Relaxed structures: RbBrF

In RbBrF, a fraction x of the Br atoms was replaced by I. Every composition used one cell of 12 atoms with 4 of these sites, and the atoms and the lattice relaxed.

RbBrF (I4/mmm), relaxed in N12 (VASP):
{"group": "I4/mmm", "cell": {"a": 4.074, "c": 19.554}, "sites": [["Br", "4e", 0, 0, 0.4398], ["F", "4e", 0, 0, 0.3136], ["Rb", "4e", 0, 0, 0.1731]]}

RbBrF (I4/mmm), relaxed in HISS (our DFT code):
{"group": "I4/mmm", "cell": {"a": 4.041, "c": 19.852}, "sites": [["Br", "4e", 0, 0, 0.4419], ["F", "4e", 0, 0, 0.3143], ["Rb", "4e", 0, 0, 0.1753]]}

Rb4IBr3F4 (Amm2), relaxed in HISS (our DFT code):
{"group": "Amm2", "cell": {"a": 5.743, "b": 5.756, "c": 20.32}, "sites": [["Br", "2a", 0, 0, 0.5602], ["Br", "2b", 0.5, 0, 0.0547], ["Br", "2b", 0.5, 0, 0.9412], ["F", "2a", 0, 0, 0.3183], ["F", "2a", 0, 0, 0.6952], ["F", "2b", 0.5, 0, 0.1845], ["F", "2b", 0.5, 0, 0.8154], ["I", "2a", 0, 0, 0.4369], ["Rb", "2a", 0, 0, 0.1737], ["Rb", "2a", 0, 0, 0.8247], ["Rb", "2b", 0.5, 0, 0.3189], ["Rb", "2b", 0.5, 0, 0.6762]]}

Rb2IBrF2 (Cmcm), relaxed in N12 (VASP):
{"group": "Cmcm", "cell": {"a": 5.821, "b": 20.364, "c": 5.84}, "sites": [["Br", "4c", 0, 0.1875, 0.25], ["F", "4c", 0, 0.0559, 0.25], ["F", "4c", 0, 0.4318, 0.25], ["I", "4c", 0, 0.3118, 0.25], ["Rb", "4c", 0, 0.0745, 0.75], ["Rb", "4c", 0, 0.4273, 0.75]]}

Rb2IBrF2 (Cmcm), relaxed in HISS (our DFT code):
{"group": "Cmcm", "cell": {"a": 5.783, "b": 20.685, "c": 5.794}, "sites": [["Br", "4c", 0, 0.1924, 0.25], ["F", "4c", 0, 0.0558, 0.25], ["F", "4c", 0, 0.4315, 0.25], ["I", "4c", 0, 0.3135, 0.25], ["Rb", "4c", 0, 0.0732, 0.75], ["Rb", "4c", 0, 0.4291, 0.75]]}

Rb4I3BrF4 (Amm2), relaxed in HISS (our DFT code):
{"group": "Amm2", "cell": {"a": 5.85, "b": 5.845, "c": 20.937}, "sites": [["Br", "2b", 0.5, 0, 0.9456], ["F", "2a", 0, 0, 0.3094], ["F", "2a", 0, 0, 0.6892], ["F", "2b", 0.5, 0, 0.1812], ["F", "2b", 0.5, 0, 0.8057], ["I", "2a", 0, 0, 0.4359], ["I", "2a", 0, 0, 0.5642], ["I", "2b", 0.5, 0, 0.0655], ["Rb", "2a", 0, 0, 0.1803], ["Rb", "2a", 0, 0, 0.8219], ["Rb", "2b", 0.5, 0, 0.3214], ["Rb", "2b", 0.5, 0, 0.6797]]}

RbIF (I4/mmm), relaxed in HISS (our DFT code):
{"group": "I4/mmm", "cell": {"a": 4.175, "c": 21.021}, "sites": [["F", "4e", 0, 0, 0.3102], ["I", "4e", 0, 0, 0.436], ["Rb", "4e", 0, 0, 0.1803]]}
